Relaxed point defects in ScGa3N4 (Pmn21)

Each is one defect in a periodic cell, named by the atoms that it adds and removes. Nearby atoms may have rearranged, and its site needn't be the most stable one. Unless it was free, the lattice is the bulk crystal's, which may come from another functional.

One interstitial N atom (Ga24N33Sc8, charge -3), loosely relaxed in r2SCAN:
65
Lattice="6.5426 5.6684 -5.2141 6.5426 -5.6684 -5.2141 -6.5426 5.6684 -5.2141" pbc="T T T"
N 4.818 3.789 -13.622
Sc 6.638 4.862 -13.167
Ga 3.253 4.738 -13.01
N 1.549 2.008 -11.152
N 3.257 4.682 -11.06
N 1.574 7.674 -11.054
N 8.076 1.911 -10.991
N 4.926 1.956 -11.049
N 6.529 4.81 -10.985
Sc 9.828 0.936 -10.481
Ga 1.62 3.793 -10.455
Ga 4.913 3.796 -10.456
Ga 6.479 1.024 -10.387
Ga 8.13 3.787 -10.427
Ga 0.055 1.041 -10.312
Ga 0.046 6.708 -10.329
Sc 3.215 6.655 -10.347
Ga 1.612 9.588 -10.306
Sc 3.134 0.922 -10.189
N 1.708 0.084 -9.046
N 4.738 -1.867 -8.481
N 8.211 -1.846 -8.465
N 1.732 3.699 -8.509
N -1.82 3.827 -8.494
N 4.901 3.832 -8.489
N 8.207 3.796 -8.469
N 9.728 0.954 -8.367
N 6.583 1.107 -8.441
N -0.283 1.278 -8.404
N -0.07 6.613 -8.384
N 1.644 9.112 -8.409
N 3.259 6.517 -8.235
Ga 3.095 -0.933 -7.884
N 3.555 1.108 -7.892
Ga 1.605 1.802 -7.893
Sc 6.465 -0.874 -7.843
Ga -1.838 2.02 -7.775
Ga 8.175 1.976 -7.785
Sc -0.034 4.624 -7.834
Ga 3.281 4.606 -7.797
Sc 6.546 4.864 -7.823
Ga -1.701 7.588 -7.8
Ga 5.105 2.076 -7.687
Ga 1.575 7.427 -7.71
N 4.979 -3.682 -5.87
N 3.202 -1.069 -5.89
N 1.473 1.98 -5.899
N -3.281 4.676 -5.926
N -1.665 1.988 -5.822
N 3.241 4.577 -5.845
N 6.515 -0.857 -5.724
N 5.12 2.049 -5.741
N -0.039 4.784 -5.71
N 6.453 4.821 -5.745
Sc 3.305 1.005 -5.576
Ga 4.851 -1.866 -5.221
Ga -0.058 1.041 -5.242
Ga -1.705 3.822 -5.209
Ga 1.588 3.773 -5.194
Ga 4.905 3.821 -5.121
N 3.229 1.001 -3.287
N -0.044 1.168 -3.289
Ga 1.641 1.968 -2.653
Ga 3.213 -0.847 -2.646
Ga -1.683 1.975 -2.585

One interstitial N atom (Ga24N33Sc8, charge +2, atomic moments summing to 0.7 μB), loosely relaxed in r2SCAN:
65
Lattice="6.5426 5.6684 -5.2141 6.5426 -5.6684 -5.2141 -6.5426 5.6684 -5.2141" pbc="T T T"
N 4.813 3.751 -13.683
N 8.28 3.75 -13.68
Sc 6.544 4.74 -13.064
Ga 3.271 4.685 -13.023
N 1.555 1.916 -11.064
N 8.115 1.977 -11.068
N 4.938 2.062 -11.055
N 3.242 4.612 -11.085
N 1.569 7.627 -11.082
N 6.541 4.781 -10.946
Sc 3.288 0.935 -10.475
Sc 9.801 0.921 -10.434
Ga 0.003 0.997 -10.379
Ga 1.699 3.698 -10.413
Ga 8.179 3.815 -10.417
Ga 4.89 3.856 -10.398
Sc 3.229 6.554 -10.443
Ga 0.003 6.767 -10.428
Ga 1.59 9.446 -10.398
Ga 6.511 1.371 -10.312
N 4.872 -1.925 -8.455
N 8.227 -1.934 -8.45
N -1.776 3.686 -8.492
N 1.764 3.7 -8.463
N 4.842 3.75 -8.458
N 8.242 3.735 -8.475
N 0.004 6.82 -8.474
N 3.292 0.906 -8.365
N 6.545 1.035 -8.448
N 0.01 1.078 -8.434
Sc -0.02 4.74 -8.411
N 9.812 0.905 -8.323
N 3.269 6.582 -8.322
Ga 3.274 -0.966 -7.813
Ga -1.634 1.894 -7.803
Ga 1.666 1.883 -7.791
Ga 4.878 1.923 -7.806
Ga 8.205 1.919 -7.806
Ga -3.28 4.655 -7.803
Ga 3.282 4.675 -7.798
Sc 6.547 4.74 -7.822
Ga -1.638 7.612 -7.781
Ga 1.653 7.602 -7.803
Sc 6.551 -0.931 -7.718
N 0.284 4.242 -6.088
N -0.294 5.287 -6.107
N 4.981 -3.774 -5.862
N 3.281 -1.087 -5.883
N 4.981 1.96 -5.869
N -3.301 4.585 -5.857
N 1.658 1.806 -5.835
N -1.56 1.887 -5.845
N 3.298 4.596 -5.85
N 6.545 4.777 -5.701
N 6.536 -0.909 -5.548
Ga 4.833 -1.99 -5.22
Sc 3.358 0.853 -5.177
Ga 0.034 0.981 -5.179
Ga 4.947 3.778 -5.189
Ga -1.981 3.527 -5.076
Ga 1.934 3.528 -5.105
N 0.009 1.063 -3.242
N 3.288 0.904 -3.056
Ga -1.623 1.872 -2.58
Ga 1.634 1.88 -2.569

One interstitial N atom (Ga24N33Sc8, charge -2, atomic moments summing to 0.8 μB), loosely relaxed in r2SCAN:
65
Lattice="6.5426 5.6684 -5.2141 6.5426 -5.6684 -5.2141 -6.5426 5.6684 -5.2141" pbc="T T T"
N 8.228 3.499 -13.642
N 4.832 3.794 -13.626
Sc 6.645 4.872 -13.166
Ga 3.256 4.73 -13.016
N 1.533 2.006 -11.16
N 3.257 4.667 -11.067
N 1.554 7.653 -11.063
N 8.068 1.924 -11.012
N 4.933 1.964 -11.049
N 6.528 4.811 -11.006
Sc 9.81 0.944 -10.473
Ga 1.621 3.792 -10.452
Ga 4.919 3.804 -10.458
Ga 6.485 1.019 -10.403
Ga 8.116 3.786 -10.417
Sc 3.215 6.638 -10.368
Ga 0.014 6.704 -10.352
Sc 3.151 0.946 -10.281
Ga 0.019 1.082 -10.331
Ga 1.64 9.513 -10.339
N 1.809 0.225 -8.956
N 4.772 -1.89 -8.482
N 8.214 -1.853 -8.471
N 6.57 1.096 -8.457
N 1.729 3.709 -8.503
N -1.816 3.819 -8.477
N 4.892 3.823 -8.486
N 8.189 3.797 -8.459
N 9.714 0.951 -8.36
N -0.294 1.259 -8.418
N -0.068 6.658 -8.406
N 3.251 6.528 -8.256
N 3.533 1.02 -7.878
Ga 1.557 1.862 -7.853
Sc -0.037 4.666 -7.854
Ga 3.156 -0.99 -7.833
Sc 6.478 -0.883 -7.833
Ga -1.845 2.01 -7.773
Ga 8.158 1.967 -7.795
Ga 3.277 4.624 -7.798
Sc 6.541 4.849 -7.775
Ga -1.697 7.602 -7.799
Ga 5.084 2.058 -7.734
Ga 1.58 7.463 -7.733
N 4.965 -3.686 -5.876
N 3.205 -1.084 -5.858
N 1.472 1.983 -5.882
N -3.291 4.672 -5.913
N -1.664 1.984 -5.823
N 5.08 2.045 -5.79
N 3.251 4.591 -5.846
N 6.509 -0.865 -5.71
N -0.038 4.787 -5.731
N 6.511 4.829 -5.664
Sc 3.28 0.987 -5.513
Ga 4.852 -1.875 -5.203
Ga -0.064 1.033 -5.236
Ga -1.69 3.819 -5.212
Ga 1.591 3.786 -5.199
Ga 4.908 3.822 -5.125
N 3.232 0.995 -3.267
N -0.042 1.131 -3.284
Ga 1.63 1.965 -2.664
Ga 3.209 -0.862 -2.642
Ga -1.678 1.954 -2.597

One interstitial Sc atom (Ga24N32Sc9, charge +3), loosely relaxed in r2SCAN:
65
Lattice="6.5426 5.6684 -5.2141 6.5426 -5.6684 -5.2141 -6.5426 5.6684 -5.2141" pbc="T T T"
N 4.78 3.775 -13.692
N 8.302 3.776 -13.693
Sc 6.541 4.72 -13.113
Ga 3.236 4.648 -13.002
N 1.549 1.928 -11.066
N 5.007 1.943 -11.1
N 8.076 1.943 -11.101
N 3.269 4.624 -11.055
N 1.604 7.635 -11.141
N 6.541 4.729 -10.991
Sc 3.306 0.911 -10.587
Sc 9.776 0.91 -10.586
Ga 6.542 0.968 -10.46
Ga -0.002 1.001 -10.401
Ga 1.688 3.717 -10.422
Ga 4.922 3.753 -10.429
Ga 8.16 3.753 -10.429
Sc 3.26 6.609 -10.417
Ga 1.641 9.445 -10.415
N -0.002 6.991 -8.571
N 3.395 0.824 -8.45
N 6.542 1.008 -8.492
N 4.818 3.734 -8.49
N 8.263 3.734 -8.49
Sc -0.003 5.011 -8.531
N 4.876 -1.96 -8.411
N 8.206 -1.96 -8.409
N 9.688 0.824 -8.449
N -0.002 1.125 -8.414
N -1.66 3.669 -8.43
N 1.655 3.668 -8.428
N 3.251 6.562 -8.302
Ga -1.87 1.749 -7.985
Ga 1.867 1.748 -7.987
Ga 4.934 1.908 -7.875
Ga 8.149 1.908 -7.875
Ga 3.304 -1.021 -7.788
Ga -3.26 4.636 -7.808
Ga 3.255 4.636 -7.808
Sc 6.541 4.693 -7.798
Ga -1.653 7.644 -7.811
Ga 1.65 7.644 -7.812
Sc 6.541 -0.925 -7.719
Sc -0.001 2.98 -6.909
N 4.989 -3.74 -5.853
N -1.538 1.943 -5.915
N 1.534 1.943 -5.915
N 4.936 1.966 -5.927
N -3.276 4.576 -5.875
N 3.272 4.576 -5.875
N 3.27 -1.044 -5.841
N -0.001 4.714 -5.818
N 6.541 4.769 -5.671
N 6.541 -0.848 -5.527
Ga 6.541 1.195 -5.305
Ga 4.851 -1.951 -5.208
Sc 3.28 0.941 -5.202
Ga 4.898 3.776 -5.201
Ga -0.002 0.863 -5.146
Ga -1.723 3.819 -5.09
Ga 1.72 3.82 -5.089
N -0.001 1.013 -3.24
N 3.289 0.893 -3.087
Ga -1.626 1.868 -2.588
Ga 1.623 1.868 -2.587

One interstitial Sc atom (Ga24N32Sc9, charge +2, atomic moments summing to 0.9 μB), loosely relaxed in r2SCAN:
65
Lattice="6.5426 5.6684 -5.2141 6.5426 -5.6684 -5.2141 -6.5426 5.6684 -5.2141" pbc="T T T"
N 4.767 3.775 -13.692
N 8.315 3.775 -13.693
Sc 6.541 4.71 -13.123
N 1.546 1.935 -11.067
N 5.004 1.947 -11.093
N 8.078 1.947 -11.094
N 3.27 4.623 -11.061
N 1.602 7.636 -11.145
N 6.541 4.734 -11.004
Sc 3.302 0.913 -10.592
Sc 9.78 0.913 -10.591
Ga 6.541 0.965 -10.461
Ga -0.002 1.008 -10.388
Ga 1.685 3.727 -10.407
Ga 4.926 3.762 -10.434
Ga 8.156 3.762 -10.435
Sc 3.259 6.606 -10.403
Ga 1.645 9.441 -10.414
N -0.002 7.026 -8.574
N 3.411 0.818 -8.458
N 9.672 0.819 -8.457
N 6.541 1.01 -8.491
N 4.832 3.739 -8.493
N 8.25 3.739 -8.493
Sc -0.001 5.01 -8.472
N 4.886 -1.961 -8.423
N 8.196 -1.961 -8.423
N -0.002 1.108 -8.412
N -1.7 3.652 -8.437
N 1.697 3.65 -8.437
N 3.258 6.564 -8.285
Ga -1.89 1.738 -7.955
Ga 1.887 1.737 -7.956
Ga 4.937 1.911 -7.877
Ga 8.145 1.911 -7.877
Ga 3.317 -1.023 -7.794
Ga 9.765 -1.023 -7.793
Ga -3.263 4.633 -7.808
Ga 3.259 4.632 -7.807
Sc 6.541 4.703 -7.79
Ga -1.652 7.641 -7.807
Ga 1.648 7.641 -7.808
Sc 6.541 -0.925 -7.716
Sc -0.001 3.001 -7.009
N 4.993 -3.733 -5.853
N -1.553 1.926 -5.898
N 1.55 1.925 -5.898
N 4.937 1.968 -5.932
N -3.275 4.576 -5.873
N 3.272 4.576 -5.872
N 3.269 -1.045 -5.847
N -0.001 4.729 -5.82
N 6.541 4.77 -5.662
N 6.541 -0.844 -5.529
Ga 6.541 1.184 -5.293
Ga 4.854 -1.94 -5.193
Ga -0.002 0.884 -5.167
Sc 3.281 0.937 -5.188
Ga 4.894 3.773 -5.2
Ga -1.703 3.805 -5.115
Ga 1.7 3.805 -5.115
N -0.002 1.009 -3.243
N 3.281 0.896 -3.069
Ga -1.618 1.871 -2.589
Ga 1.614 1.871 -2.589

One interstitial Ga atom (Ga25N32Sc8, charge +3), loosely relaxed in r2SCAN:
65
Lattice="6.5426 5.6684 -5.2141 6.5426 -5.6684 -5.2141 -6.5426 5.6684 -5.2141" pbc="T T T"
N 4.824 3.73 -13.66
N 8.27 3.733 -13.697
Sc 6.57 4.751 -13.149
Ga 3.273 4.66 -12.995
N 8.085 1.937 -11.081
N 1.504 7.563 -11.069
N 1.639 2.003 -10.996
N 4.908 2.003 -10.997
N 3.272 4.546 -11.005
N 6.648 4.832 -11.016
Ga 8.208 3.765 -10.469
Ga 1.438 3.911 -10.55
Ga 5.107 3.909 -10.548
Sc 3.273 6.624 -10.496
Ga 0.021 1.024 -10.397
Ga 6.525 1.025 -10.397
Sc 9.816 0.979 -10.39
Ga -0.039 6.687 -10.38
Ga 1.608 9.364 -10.411
Ga 3.271 2.703 -9.506
N 4.817 -1.936 -8.483
N 3.273 1.006 -8.459
N 0.004 1.082 -8.464
N 6.541 1.083 -8.464
N -1.667 3.706 -8.518
N 1.798 3.688 -8.534
N 4.745 3.688 -8.535
N 8.212 3.706 -8.518
N 8.264 -1.938 -8.445
N 3.273 6.61 -8.372
N -0.005 6.705 -8.425
N 9.816 0.897 -8.258
Ga 3.272 -0.963 -7.874
Sc 6.517 -0.917 -7.936
Ga -1.622 1.892 -7.793
Ga 8.167 1.892 -7.793
Sc 0.023 4.704 -7.826
Sc 6.522 4.703 -7.827
Ga -1.595 7.607 -7.79
Ga 1.649 7.586 -7.808
Ga 1.577 1.838 -7.701
Ga 4.967 1.837 -7.702
Ga 3.272 4.8 -7.742
N 5.003 -3.732 -5.867
N 3.272 -0.997 -5.899
N -1.502 1.894 -5.855
N -3.27 4.342 -5.937
N 6.439 -0.836 -5.804
N 1.613 1.954 -5.798
N 4.931 1.954 -5.799
N 3.273 4.66 -5.83
Sc -3.269 6.328 -5.841
N -0.01 4.774 -5.707
N 6.555 4.774 -5.708
Ga 4.879 -1.903 -5.256
Ga 0.041 1.019 -5.165
Ga -1.606 3.695 -5.197
Ga 1.65 3.794 -5.182
Ga 4.896 3.794 -5.182
Sc 3.273 0.925 -5.085
N 0.008 1.036 -3.21
N 3.273 0.845 -2.891
Ga 3.272 -1.182 -2.664
Ga -1.647 1.917 -2.594
Ga 1.598 1.938 -2.576

One interstitial Ga atom (Ga25N32Sc8, charge +1), loosely relaxed in r2SCAN:
65
Lattice="6.5426 5.6684 -5.2141 6.5426 -5.6684 -5.2141 -6.5426 5.6684 -5.2141" pbc="T T T"
N 8.275 3.746 -13.697
N 4.843 3.801 -13.697
Sc 6.569 4.744 -13.067
Ga 3.273 4.69 -13.027
Sc 3.274 0.965 -11.277
N 1.433 1.985 -11.272
N 5.114 1.987 -11.273
N 8.115 1.932 -11.069
N 3.272 4.615 -11.078
N 1.59 7.619 -11.099
N 6.556 4.78 -10.946
Sc 9.815 0.936 -10.458
Ga 6.528 1.015 -10.45
Ga 1.594 3.753 -10.535
Ga 4.949 3.752 -10.532
Ga 8.169 3.744 -10.417
Sc 3.273 6.609 -10.449
Ga 0.097 6.652 -10.385
Ga 1.652 9.452 -10.438
Ga 3.27 2.245 -9.155
N 4.812 -1.922 -8.483
N 8.245 -1.868 -8.482
N -0.011 1.069 -8.475
N 6.556 1.071 -8.476
N 1.771 3.639 -8.481
N 4.774 3.641 -8.48
N -1.677 3.722 -8.479
N 8.224 3.721 -8.479
N 0.092 6.696 -8.472
N 9.815 0.91 -8.352
N 3.272 6.578 -8.327
Ga -1.526 7.622 -7.992
Sc 6.518 -0.923 -7.858
Sc 0.031 4.717 -7.867
Sc 6.516 4.717 -7.869
Ga 3.272 -1.004 -7.756
Ga -1.664 1.9 -7.822
Ga 8.209 1.9 -7.822
Ga 3.273 4.721 -7.774
Ga 1.667 7.596 -7.791
N 3.272 0.961 -7.652
Ga 1.444 1.878 -7.554
Ga 5.099 1.88 -7.556
N 4.973 -3.737 -5.854
N -1.588 1.95 -5.885
N -3.27 4.577 -5.923
N 3.272 4.592 -5.86
N 3.273 -1.127 -5.798
N -0.017 4.784 -5.753
N 6.562 4.783 -5.755
N 6.531 -0.889 -5.735
N 1.458 1.981 -5.673
N 5.086 1.981 -5.674
Sc 3.272 0.93 -5.378
Ga 6.56 -4.655 -5.236
Ga 4.919 -1.925 -5.203
Ga -0.095 0.984 -5.169
Ga -1.65 3.783 -5.223
Ga 1.606 3.834 -5.188
Ga 4.939 3.834 -5.188
N -0.09 1.029 -3.256
N 3.273 0.922 -3.107
Ga 1.528 1.954 -2.778
Ga 3.273 -1.075 -2.689
Ga -1.665 1.928 -2.576

One interstitial Ga atom (Ga25N32Sc8, charge +2, atomic moments summing to 0.8 μB), loosely relaxed in r2SCAN:
65
Lattice="6.5426 5.6684 -5.2141 6.5426 -5.6684 -5.2141 -6.5426 5.6684 -5.2141" pbc="T T T"
N 8.273 3.736 -13.701
N 4.84 3.78 -13.676
Sc 6.576 4.748 -13.094
Ga 3.272 4.694 -13.025
N 1.502 1.98 -11.162
N 5.043 1.98 -11.161
N 8.103 1.939 -11.074
N 3.272 4.618 -11.07
N 1.562 7.603 -11.09
N 6.582 4.798 -10.966
Ga 1.554 3.819 -10.56
Ga 4.991 3.819 -10.56
Sc 3.272 6.625 -10.456
Ga 0.007 1.012 -10.431
Ga 6.538 1.013 -10.431
Sc 9.815 0.954 -10.446
Ga 8.176 3.752 -10.43
Ga 0.058 6.666 -10.376
Ga 1.638 9.425 -10.432
Ga 3.273 2.416 -9.232
N 4.815 -1.932 -8.487
N 8.247 -1.888 -8.463
N -0.012 1.071 -8.472
N 6.557 1.071 -8.472
N 1.797 3.638 -8.51
N 4.749 3.638 -8.51
N -1.671 3.717 -8.49
N 8.215 3.717 -8.49
N 0.06 6.695 -8.449
N 9.815 0.913 -8.337
N 3.273 6.587 -8.333
Sc 6.512 -0.92 -7.879
N 3.273 0.969 -7.902
Sc 0.036 4.704 -7.859
Sc 6.509 4.704 -7.859
Ga -1.543 7.621 -7.925
Ga 3.273 -1.004 -7.799
Ga -1.652 1.895 -7.813
Ga 8.198 1.895 -7.813
Ga 3.273 4.751 -7.754
Ga 1.661 7.593 -7.795
Ga 1.474 1.853 -7.59
Ga 5.071 1.853 -7.59
Sc -3.27 6.536 -6.037
N 4.984 -3.729 -5.86
N -1.56 1.935 -5.876
N -3.27 4.506 -5.929
N 3.272 -1.088 -5.833
N 6.506 -0.87 -5.752
N 3.272 4.611 -5.843
N 1.505 1.973 -5.708
N 5.04 1.973 -5.708
N -0.011 4.779 -5.744
N 6.555 4.779 -5.744
Sc 3.272 0.929 -5.307
Ga 4.911 -1.917 -5.216
Ga -0.055 0.997 -5.162
Ga -1.635 3.757 -5.218
Ga 1.618 3.821 -5.179
Ga 4.927 3.82 -5.179
N -0.057 1.026 -3.236
N 3.273 0.903 -3.049
Ga 3.272 -1.12 -2.685
Ga 1.545 1.952 -2.711
Ga -1.658 1.925 -2.581

N in place of one Sc atom (Ga24N33Sc7, charge +2), loosely relaxed in r2SCAN:
64
Lattice="6.5426 5.6684 -5.2141 6.5426 -5.6684 -5.2141 -6.5426 5.6684 -5.2141" pbc="T T T"
N 4.851 3.624 -13.673
N 8.207 3.709 -13.693
Sc 6.508 4.74 -13.049
N 4.982 1.916 -11.079
N 8.174 1.985 -11.086
N 3.211 4.526 -11.062
N 1.52 7.567 -11.055
N 1.526 2.009 -11.032
N 6.502 4.773 -10.925
Sc 3.227 0.955 -10.46
Ga 6.592 1.103 -10.51
Sc 3.261 6.539 -10.55
Sc 9.853 0.964 -10.354
Ga 4.878 3.748 -10.414
Ga 1.509 3.841 -10.402
Ga 8.168 3.803 -10.403
Ga 0.02 6.538 -10.413
Ga 1.551 9.408 -10.43
N 8.221 -1.914 -8.574
N 6.526 1.026 -8.568
N 4.786 -1.883 -8.527
N -0.018 1.086 -8.477
N -1.8 3.718 -8.5
N 4.753 3.703 -8.468
N 8.186 3.709 -8.459
N 3.341 6.61 -8.411
N 3.203 0.988 -8.338
N 1.432 4.196 -8.314
N 0.221 6.295 -8.311
N 9.817 0.853 -8.244
Sc 6.519 -0.937 -7.88
Sc 6.505 4.738 -7.861
Ga 9.801 -1.059 -7.816
Ga 3.211 -0.947 -7.81
Ga 1.547 1.908 -7.769
Ga 4.896 1.879 -7.808
Ga 8.162 1.878 -7.816
Ga -1.629 1.991 -7.828
Ga 3.336 4.779 -7.774
Ga -1.698 7.484 -7.764
Ga 1.796 7.6 -7.787
N 0.628 5.128 -7.662
N 0.407 5.002 -6.38
N 4.967 -3.715 -5.889
N 3.242 -1.029 -5.885
N -1.551 1.935 -5.876
N 1.553 1.949 -5.868
N -3.363 4.623 -5.871
N 3.347 4.638 -5.852
N 6.476 -0.933 -5.81
N 5.027 1.884 -5.822
N 6.521 4.774 -5.732
Ga 1.732 3.757 -5.303
Ga 6.514 -4.648 -5.216
Ga 4.873 -1.9 -5.152
Sc 3.271 0.926 -5.211
Ga -0.007 1.011 -5.179
Ga -1.952 3.612 -5.178
Ga 4.945 3.727 -5.197
N 0.01 1.086 -3.238
N 3.234 0.891 -3.086
Ga 3.263 -1.04 -2.618
Ga -1.612 1.938 -2.598
Ga 1.621 1.945 -2.589

N in place of one Sc atom (Ga24N33Sc7, charge -2), loosely relaxed in r2SCAN:
64
Lattice="6.5426 5.6684 -5.2141 6.5426 -5.6684 -5.2141 -6.5426 5.6684 -5.2141" pbc="T T T"
N 4.916 3.611 -13.68
N 8.2 3.699 -13.684
Ga 3.321 4.588 -13.021
Sc 6.54 4.727 -13.027
N 5.009 1.891 -11.115
N 8.106 1.94 -11.082
N 3.273 4.562 -11.078
N 1.557 7.583 -11.072
N 1.562 1.937 -11.039
N 6.522 4.767 -10.902
Ga 1.532 3.826 -10.486
Sc 3.28 6.574 -10.485
Sc 3.275 0.923 -10.448
Sc 9.81 0.925 -10.431
Ga 6.56 0.973 -10.413
Ga 4.893 3.717 -10.42
Ga 8.172 3.754 -10.401
Ga 1.614 9.41 -10.423
N 8.347 -2.005 -8.458
N 4.713 -1.942 -8.454
N -0.018 1.055 -8.474
N -1.815 3.665 -8.549
N 4.762 3.737 -8.469
N 8.214 3.732 -8.457
N 1.559 4.068 -8.528
N 0.19 6.434 -8.514
N 6.516 1.163 -8.441
N 3.345 6.604 -8.378
N 9.807 0.84 -8.314
N 3.19 0.994 -8.33
Sc 6.531 -0.937 -8.131
Ga 1.508 2.092 -7.852
Sc 6.503 4.742 -7.892
Ga -1.548 7.377 -7.852
Ga 3.202 -0.976 -7.805
Ga 4.874 1.924 -7.788
Ga 8.175 1.902 -7.803
Ga -1.647 1.958 -7.841
Ga -3.235 4.626 -7.834
Ga 3.213 4.751 -7.808
Ga 1.683 7.484 -7.819
N 0.724 5.16 -7.747
N 4.974 -3.757 -5.871
N 3.23 -1.037 -5.865
N 6.49 -0.944 -5.924
N -1.574 1.938 -5.88
N 1.526 1.985 -5.911
N -3.298 4.601 -5.862
N 3.289 4.592 -5.855
N 4.992 1.901 -5.832
N 6.535 4.752 -5.761
Sc 3.234 0.95 -5.262
Ga 6.556 0.867 -5.265
Ga 6.531 -4.68 -5.206
Ga 4.917 -1.894 -5.199
Ga -0.011 1.034 -5.209
Ga 4.925 3.733 -5.203
Ga -1.655 3.763 -5.212
Ga 1.617 3.791 -5.207
N -0.026 4.744 -5.138
N 0.018 1.097 -3.254
N 3.276 0.862 -3.136
Ga -1.633 1.941 -2.589
Ga 1.678 1.89 -2.572

N in place of one Sc atom (Ga24N33Sc7, charge -4), loosely relaxed in r2SCAN:
64
Lattice="6.5426 5.6684 -5.2141 6.5426 -5.6684 -5.2141 -6.5426 5.6684 -5.2141" pbc="T T T"
N 8.27 3.737 -13.664
N 4.787 3.722 -13.632
Sc 6.515 4.602 -12.985
N 1.519 1.883 -11.135
N 4.93 1.96 -11.075
N 8.084 1.953 -11.092
N 3.201 4.591 -11.061
N 1.537 7.628 -11.058
N 6.494 4.753 -10.871
Ga 1.487 3.75 -10.484
Sc 3.251 6.601 -10.52
Sc 3.23 0.959 -10.43
Ga 6.509 1.043 -10.436
Ga 4.819 3.767 -10.389
Ga 8.169 3.765 -10.399
Ga -0.033 6.636 -10.396
Ga 1.628 9.435 -10.386
Sc 9.829 1.055 -10.317
N 1.342 3.362 -8.675
N 8.289 -1.989 -8.559
N 4.791 -1.954 -8.467
N -0.117 0.851 -8.482
N 6.516 1.223 -8.465
N -1.811 3.666 -8.512
N 8.232 3.764 -8.46
N -0.03 6.914 -8.541
N 4.764 3.77 -8.448
N 3.34 6.686 -8.407
N 3.296 0.845 -8.312
Sc 6.57 -0.9 -8.189
N 9.767 0.913 -8.215
Ga 1.548 1.715 -7.876
Sc 6.522 4.738 -7.874
Ga 3.287 -1.037 -7.772
Ga 9.748 -1.025 -7.829
Ga 4.863 1.941 -7.785
Ga -1.604 1.953 -7.818
Ga 8.148 1.952 -7.772
Ga -3.223 4.662 -7.826
Ga -1.638 7.523 -7.827
Ga 1.608 7.486 -7.844
Ga 3.375 4.88 -7.677
N 1.64 4.32 -7.645
N 5.002 -3.705 -5.861
N 6.499 -0.848 -5.924
N 1.529 1.885 -5.935
N -1.56 1.956 -5.869
N 4.939 1.976 -5.855
N -3.299 4.627 -5.86
N 3.255 -1.059 -5.832
N 6.551 4.728 -5.76
Ga 1.554 3.887 -5.708
N 3.412 4.798 -5.702
Sc 3.243 0.952 -5.257
Ga 6.513 -4.711 -5.216
Ga 4.989 -1.848 -5.154
Ga -0.018 1.02 -5.2
Ga -1.654 3.789 -5.219
N -0.07 4.825 -5.229
Ga 4.921 3.78 -5.136
N -0.01 1.064 -3.26
N 3.259 0.89 -3.145
Ga 1.643 1.923 -2.647
Ga -1.618 1.955 -2.583

N in place of one Sc atom (Ga24N33Sc7, charge +3, atomic moments summing to 0.7 μB), loosely relaxed in r2SCAN:
64
Lattice="6.5426 5.6684 -5.2141 6.5426 -5.6684 -5.2141 -6.5426 5.6684 -5.2141" pbc="T T T"
N 4.864 3.642 -13.674
N 8.212 3.707 -13.694
Sc 6.523 4.734 -13.036
N 4.976 1.926 -11.077
N 8.173 1.979 -11.091
N 3.212 4.538 -11.067
N 1.528 7.57 -11.056
N 1.53 2.003 -11.036
N 6.51 4.778 -10.909
Ga 6.583 1.111 -10.512
Sc 3.26 6.541 -10.541
Sc 9.837 0.938 -10.364
Sc 3.231 0.973 -10.421
Ga 1.518 3.836 -10.419
Ga 4.878 3.758 -10.415
Ga 8.174 3.798 -10.418
Ga 0.021 6.55 -10.421
Ga 1.55 9.411 -10.427
N 8.227 -1.905 -8.567
N 6.531 1.041 -8.565
N -1.925 3.645 -8.557
N 4.795 -1.888 -8.511
N -0.015 1.093 -8.474
N 4.761 3.713 -8.469
N 8.252 3.705 -8.47
N 3.337 6.604 -8.404
N 3.2 0.992 -8.311
N 1.422 4.159 -8.321
N 0.198 6.289 -8.319
N 9.826 0.87 -8.247
Sc 6.525 -0.924 -7.887
Sc 6.527 4.73 -7.88
Ga 9.809 -1.06 -7.817
Ga 3.212 -0.946 -7.816
Ga -1.629 1.899 -7.802
Ga 1.541 1.929 -7.755
Ga 4.897 1.893 -7.803
Ga 8.162 1.88 -7.81
Ga 3.349 4.78 -7.77
Ga -1.698 7.503 -7.757
Ga 1.806 7.599 -7.783
N 0.594 5.103 -7.671
N 0.377 4.979 -6.363
N 4.958 -3.728 -5.879
N 3.251 -1.036 -5.886
N 1.547 1.949 -5.858
N -1.548 1.952 -5.873
N -3.348 4.634 -5.853
N 3.345 4.624 -5.858
N 6.478 -0.93 -5.799
N 5.032 1.893 -5.823
N 6.529 4.776 -5.75
Ga 4.881 -1.899 -5.261
Ga 1.735 3.748 -5.293
Ga 6.524 -4.657 -5.217
Sc 3.275 0.937 -5.24
Ga -0.002 1.018 -5.164
Ga -1.95 3.612 -5.157
Ga 4.956 3.733 -5.201
N 0.011 1.081 -3.228
N 3.246 0.907 -3.107
Ga 3.215 -0.96 -2.572
Ga -1.612 1.926 -2.597
Ga 1.621 1.95 -2.589
